Relaxed crystal structures

Ba4InTaO8 (Cmmm), relaxed in HSE06:
{"group": "Cmmm", "cell": {"a": 5.882, "b": 13.3, "c": 5.898}, "sites": [["Ba", "4i", 0, 0.3533, 0], ["Ba", "4j", 0, 0.1455, 0.5], ["In", "2a", 0, 0, 0], ["Ta", "2c", 0.5, 0, 0.5], ["O", "4i", 0, 0.1608, 0], ["O", "4j", 0, 0.3485, 0.5], ["O", "8o", 0.2614, 0, 0.2642]]}

LiLa4CuO8 (Cmmm), relaxed in HSE06:
{"group": "Cmmm", "cell": {"a": 5.257, "b": 13.132, "c": 5.249}, "sites": [["Li", "2a", 0, 0, 0], ["La", "4i", 0, 0.361, 0], ["La", "4j", 0, 0.1376, 0.5], ["Cu", "2c", 0.5, 0, 0.5], ["O", "4i", 0, 0.179, 0], ["O", "4j", 0, 0.315, 0.5], ["O", "8o", 0.2585, 0, 0.257]]}

LiLa4AlO8 (Cmmm), relaxed in HSE06:
{"group": "Cmmm", "cell": {"a": 5.319, "b": 12.654, "c": 5.336}, "sites": [["Li", "2a", 0, 0, 0], ["La", "4i", 0, 0.3638, 0], ["La", "4j", 0, 0.136, 0.5], ["Al", "2c", 0.5, 0, 0.5], ["O", "4i", 0, 0.1808, 0], ["O", "4j", 0, 0.3313, 0.5], ["O", "8o", 0.2568, 0, 0.2606]]}

LiLa4GaO8 (Cmmm), relaxed in HSE06:
{"group": "Cmmm", "cell": {"a": 5.377, "b": 12.692, "c": 5.383}, "sites": [["Li", "2a", 0, 0, 0], ["La", "4i", 0, 0.363, 0], ["La", "4j", 0, 0.136, 0.5], ["Ga", "2c", 0.5, 0, 0.5], ["O", "4i", 0, 0.1823, 0], ["O", "4j", 0, 0.3266, 0.5], ["O", "8o", 0.2507, 0, 0.2547]]}

Ba4GaTaO8 (Cmmm), relaxed in HSE06:
{"group": "Cmmm", "cell": {"a": 5.759, "b": 13.205, "c": 5.749}, "sites": [["Ba", "4i", 0, 0.3531, 0], ["Ba", "4j", 0, 0.1436, 0.5], ["Ga", "2a", 0, 0, 0], ["Ta", "2c", 0.5, 0, 0.5], ["O", "4i", 0, 0.1482, 0], ["O", "4j", 0, 0.3479, 0.5], ["O", "8o", 0.2564, 0, 0.2563]]}

Ba4AlNbO8 (Cmmm), relaxed in HSE06:
{"group": "Cmmm", "cell": {"a": 5.658, "b": 13.312, "c": 5.648}, "sites": [["Ba", "4i", 0, 0.3525, 0], ["Ba", "4j", 0, 0.1436, 0.5], ["Al", "2a", 0, 0, 0], ["Nb", "2c", 0.5, 0, 0.5], ["O", "4i", 0, 0.1441, 0], ["O", "4j", 0, 0.3496, 0.5], ["O", "8o", 0.2515, 0, 0.2514]]}

Ba4InNbO8 (Cmmm), relaxed in HSE06:
{"group": "Cmmm", "cell": {"a": 5.876, "b": 13.299, "c": 5.89}, "sites": [["Ba", "4i", 0, 0.3536, 0], ["Ba", "4j", 0, 0.1452, 0.5], ["In", "2a", 0, 0, 0], ["Nb", "2c", 0.5, 0, 0.5], ["O", "4i", 0, 0.1609, 0], ["O", "4j", 0, 0.3487, 0.5], ["O", "8o", 0.2616, 0, 0.2644]]}
